Relaxed structures: P-3m1 Sc2C(0001) on P63/m Si3N4(10-10)

9 cells of Sc2C(0001) on 4 of Si3N4(10-10), with [1-100] along [0001]; the film is strained by +1.6% and +0.9% in the plane and +0.3% along its normal. The learned potential PET-MAD placed the film on the substrate, for up to three pairs of terminations. DFT then relaxed up to 6 Å on each side of the interface, with the rest of the substrate held and the rest of the film rigid, and the same atoms of each slab alone.

The interface (27 C, 96 N, 54 Sc and 72 Si atoms), relaxed in r2SCAN+rVV10:
249
Lattice="-5.8054 0 0 -2.9027 -15.1942 0 0 0 48" pbc="T T F"
N -6.529 -11.402 7.446
N -3.626 -11.402 7.446
N -6.529 -3.805 7.446
N -3.626 -3.805 7.446
N -6.533 -8.628 7.563
N -3.63 -8.628 7.563
Si -5.082 -7.828 7.625
Si -2.179 -7.828 7.625
N -3.63 -1.031 7.563
N -0.727 -1.031 7.563
Si -5.082 -0.231 7.625
Si -2.179 -0.231 7.625
N -7.983 -13.804 7.747
N -5.08 -13.804 7.747
N -5.08 -6.207 7.747
N -2.178 -6.207 7.747
Si -6.531 -12.862 8.151
Si -3.629 -12.862 8.151
Si -6.531 -5.265 8.151
Si -3.629 -5.265 8.151
Si -6.53 -10.186 8.519
Si -3.628 -10.186 8.519
Si -3.628 -2.588 8.519
Si -0.725 -2.588 8.519
N -5.079 -9.92 9.474
N -2.177 -9.92 9.474
N -5.079 -2.323 9.474
N -2.177 -2.323 9.474
N -6.531 -12.845 9.908
N -3.628 -12.845 9.908
N -6.531 -5.248 9.908
N -3.628 -5.248 9.908
Si -7.982 -12.785 10.851
Si -5.079 -12.785 10.851
Si -5.079 -5.188 10.851
Si -2.177 -5.188 10.851
Si -5.081 -9.795 11.211
Si -2.179 -9.795 11.211
Si -5.081 -2.198 11.211
Si -2.179 -2.198 11.211
N -6.533 -8.961 11.653
N -3.63 -8.961 11.653
N -3.63 -1.364 11.653
N -0.728 -1.364 11.653
N -7.983 -14.179 11.869
N -5.08 -14.179 11.869
N -5.08 -11.391 11.875
N -2.177 -11.391 11.875
N -5.08 -6.582 11.869
N -2.177 -6.582 11.869
N -5.08 -3.794 11.875
N -2.177 -3.794 11.875
Si -6.531 -14.979 12.362
Si -3.628 -14.979 12.362
Si -6.531 -7.382 12.362
Si -3.628 -7.382 12.362
Si -7.982 -11.611 13.598
Si -5.08 -11.611 13.598
Si -5.08 -4.014 13.598
Si -2.177 -4.014 13.598
N -6.531 -12.418 14.097
N -3.628 -12.418 14.097
N -6.531 -7.597 14.076
N -3.628 -7.597 14.076
N -6.531 -4.821 14.097
N -3.628 -4.821 14.097
N -3.628 0 14.076
N -0.726 0 14.076
N -5.08 -10.025 14.298
N -2.177 -10.025 14.298
N -5.08 -2.428 14.298
N -2.177 -2.428 14.298
Si -6.531 -9.189 14.747
Si -3.628 -9.189 14.747
Si -3.628 -1.592 14.747
Si -0.726 -1.592 14.747
Si -6.531 -13.817 15.12
Si -3.628 -13.817 15.12
Si -6.531 -6.22 15.12
Si -3.628 -6.22 15.12
N -7.983 -13.788 16.068
N -5.08 -13.788 16.068
N -5.08 -6.191 16.068
N -2.177 -6.191 16.068
N -6.531 -9.003 16.47
N -3.628 -9.003 16.47
N -3.628 -1.406 16.47
N -0.726 -1.406 16.47
Si -5.08 -8.974 17.419
Si -2.177 -8.974 17.419
Si -5.08 -1.377 17.419
Si -2.177 -1.377 17.419
Si -7.982 -13.602 17.791
Si -5.08 -13.602 17.791
Si -5.08 -6.005 17.791
Si -2.177 -6.005 17.791
N -6.531 -12.766 18.241
N -3.628 -12.766 18.241
N -6.531 -5.169 18.241
N -3.628 -5.169 18.241
N -5.08 -10.373 18.442
N -2.177 -10.373 18.442
N -5.08 -2.776 18.442
N -2.177 -2.776 18.442
N -5.08 -7.597 18.462
N -2.177 -7.597 18.462
N -5.08 0 18.462
N -2.177 0 18.462
Si -6.531 -11.18 18.941
Si -3.628 -11.18 18.941
Si -3.628 -3.583 18.941
Si -0.726 -3.583 18.941
Si -5.08 -7.812 20.177
Si -2.177 -7.812 20.177
Si -5.08 -0.215 20.177
Si -2.177 -0.215 20.177
N -6.53 -11.372 20.648
N -3.634 -11.374 20.647
N -6.535 -8.614 20.708
N -3.626 -8.615 20.705
N -3.63 -3.782 20.659
N -0.728 -3.781 20.658
N -3.631 -1.017 20.706
N -0.725 -1.016 20.708
N -7.981 -13.806 20.833
N -5.078 -13.81 20.815
N -5.079 -6.217 20.846
N -2.177 -6.214 20.84
Si -6.521 -12.976 21.27
Si -3.635 -12.978 21.271
Si -6.531 -5.385 21.299
Si -3.628 -5.386 21.302
Si -6.536 -10.021 21.732
Si -3.632 -10.023 21.727
Si -3.641 -2.422 21.731
Si -0.721 -2.423 21.733
N -5.081 -9.976 22.696
N -2.187 -10.039 22.706
N -5.083 -2.414 22.716
N -2.184 -2.391 22.695
N -6.495 -12.757 22.968
N -3.655 -12.761 22.97
N -6.525 -5.193 23.007
N -3.631 -5.202 23.013
Si -7.976 -12.888 23.845
Si -5.076 -12.832 23.952
Si -5.082 -5.303 23.958
Si -2.172 -5.201 23.959
N -7.975 -14.554 24.281
Si -2.186 -10.213 24.446
Si -5.083 -10.093 24.43
Si -2.184 -2.483 24.422
Si -5.083 -2.543 24.466
N -2.167 -6.796 24.642
N -5.079 -14.432 24.729
N -5.091 -6.915 24.695
N -6.571 -9.326 24.992
N -3.606 -9.308 25.039
N -3.641 -1.677 25.049
N -0.728 -1.677 25.024
N -7.967 -11.777 25.141
N -5.063 -11.627 25.124
N -5.07 -4.091 25.136
Si -6.624 -15.104 25.222
Si -3.533 -15.118 25.187
N -2.159 -4.007 25.168
Si -6.593 -7.598 25.315
Si -3.571 -7.554 25.303
Sc -7.917 -12.899 27.134
Sc -5.021 -11.201 27.245
Sc -2.133 -2.85 27.211
Sc -2.101 -9.395 27.329
Sc -2.142 -6.21 27.344
Sc -5.032 -4.458 27.253
Sc -5.027 -14.555 27.374
Sc -5.053 -1.009 27.374
Sc -5.02 -7.768 27.538
C -5.98 -12.847 28.409
C -3.061 -11.194 28.395
C -3.092 -4.451 28.446
C -6.003 -2.786 28.415
C -5.984 -9.527 28.515
C -3.066 -1.101 28.494
C -5.987 -6.091 28.56
C -3.083 -14.566 28.658
C -3.067 -7.829 28.745
Sc -6.953 -14.548 29.743
Sc -4.033 -12.855 29.707
Sc -6.968 -11.211 29.678
Sc -1.169 -4.42 29.725
Sc -4.068 -2.759 29.695
Sc -1.181 -1.094 29.745
Sc -4.038 -9.566 29.776
Sc -6.949 -7.824 29.848
Sc -4.04 -6.079 29.819
Sc -3.093 -14.577 32.737
Sc -5.995 -12.889 32.737
Sc -3.093 -11.2 32.737
Sc -5.995 -9.512 32.737
Sc -3.093 -7.824 32.737
Sc -5.995 -6.136 32.737
Sc -3.093 -4.447 32.737
Sc -5.995 -2.759 32.737
Sc -3.093 -1.071 32.737
C -6.962 -14.579 33.964
C -4.059 -12.891 33.964
C -6.962 -11.203 33.964
C -4.059 -9.514 33.964
C -6.962 -7.826 33.964
C -4.059 -6.138 33.964
C -1.156 -4.45 33.964
C -4.059 -2.761 33.964
C -1.156 -1.073 33.964
Sc -5.028 -14.579 35.187
Sc -7.931 -12.891 35.187
Sc -5.028 -11.203 35.187
Sc -2.125 -9.515 35.187
Sc -5.028 -7.826 35.187
Sc -2.125 -6.138 35.187
Sc -5.028 -4.45 35.187
Sc -2.125 -2.762 35.187
Sc -5.028 -1.073 35.187
Sc -3.065 -14.592 38.194
Sc -5.968 -12.904 38.194
Sc -3.065 -11.216 38.194
Sc -5.967 -9.527 38.194
Sc -3.065 -7.839 38.194
Sc -5.968 -6.151 38.194
Sc -3.065 -4.463 38.194
Sc -5.968 -2.775 38.194
Sc -3.065 -1.086 38.194
C -6.936 -14.594 39.458
C -4.034 -12.906 39.458
C -6.936 -11.218 39.458
C -4.034 -9.53 39.458
C -6.936 -7.841 39.458
C -4.034 -6.153 39.458
C -1.131 -4.465 39.458
C -4.034 -2.776 39.458
C -1.131 -1.088 39.458
Sc -5.001 -14.595 40.599
Sc -7.904 -12.907 40.599
Sc -5.001 -11.219 40.599
Sc -2.098 -9.531 40.599
Sc -5.001 -7.842 40.599
Sc -2.098 -6.154 40.599
Sc -5.001 -4.466 40.599
Sc -2.098 -2.778 40.599
Sc -5.001 -1.089 40.599

The strained slab of P-3m1 Sc2C(0001) alone (27 C and 54 Sc atoms), relaxed in r2SCAN+rVV10:
81
Lattice="-5.8054 0 0 -2.9027 -15.1942 0 0 0 26.88" pbc="T T F"
Sc -5.069 -14.588 6.839
Sc -7.972 -12.9 6.839
Sc -5.069 -11.212 6.839
Sc -2.166 -9.524 6.839
Sc -5.069 -7.835 6.839
Sc -2.166 -6.147 6.839
Sc -5.069 -4.459 6.839
Sc -2.166 -2.771 6.839
Sc -5.069 -1.082 6.839
C -3.131 -14.589 7.908
C -6.033 -12.901 7.908
C -3.131 -11.212 7.908
C -6.033 -9.524 7.908
C -3.131 -7.836 7.908
C -6.033 -6.148 7.908
C -3.131 -4.459 7.908
C -6.034 -2.771 7.908
C -3.131 -1.083 7.908
Sc -7.001 -14.588 9.24
Sc -4.098 -12.9 9.24
Sc -7.001 -11.212 9.24
Sc -4.099 -9.524 9.24
Sc -7.001 -7.835 9.24
Sc -4.098 -6.147 9.24
Sc -1.196 -4.459 9.24
Sc -4.099 -2.77 9.24
Sc -1.196 -1.082 9.24
Sc -3.13 -14.587 12.2
Sc -6.033 -12.898 12.2
Sc -3.13 -11.21 12.2
Sc -6.033 -9.522 12.2
Sc -3.13 -7.834 12.2
Sc -6.033 -6.145 12.2
Sc -3.13 -4.457 12.2
Sc -6.033 -2.769 12.2
Sc -3.13 -1.081 12.2
C -6.999 -14.589 13.427
C -4.097 -12.901 13.427
C -6.999 -11.213 13.427
C -4.097 -9.524 13.427
C -6.999 -7.836 13.427
C -4.097 -6.148 13.427
C -1.194 -4.46 13.427
C -4.097 -2.771 13.427
C -1.194 -1.083 13.427
Sc -5.066 -14.589 14.65
Sc -7.968 -12.901 14.65
Sc -5.066 -11.213 14.65
Sc -2.163 -9.524 14.65
Sc -5.066 -7.836 14.65
Sc -2.163 -6.148 14.65
Sc -5.066 -4.46 14.65
Sc -2.163 -2.772 14.65
Sc -5.066 -1.083 14.65
Sc -3.102 -14.602 17.657
Sc -6.005 -12.914 17.657
Sc -3.102 -11.226 17.657
Sc -6.005 -9.537 17.657
Sc -3.102 -7.849 17.657
Sc -6.005 -6.161 17.657
Sc -3.102 -4.473 17.657
Sc -6.005 -2.784 17.657
Sc -3.102 -1.096 17.657
C -6.974 -14.604 18.922
C -4.071 -12.916 18.922
C -6.974 -11.228 18.922
C -4.071 -9.539 18.922
C -6.974 -7.851 18.922
C -4.071 -6.163 18.922
C -1.169 -4.475 18.922
C -4.071 -2.786 18.922
C -1.169 -1.098 18.922
Sc -5.038 -14.605 20.062
Sc -7.941 -12.917 20.062
Sc -5.038 -11.229 20.062
Sc -2.136 -9.54 20.062
Sc -5.038 -7.852 20.062
Sc -2.136 -6.164 20.062
Sc -5.038 -4.476 20.062
Sc -2.136 -2.788 20.062
Sc -5.038 -1.099 20.062
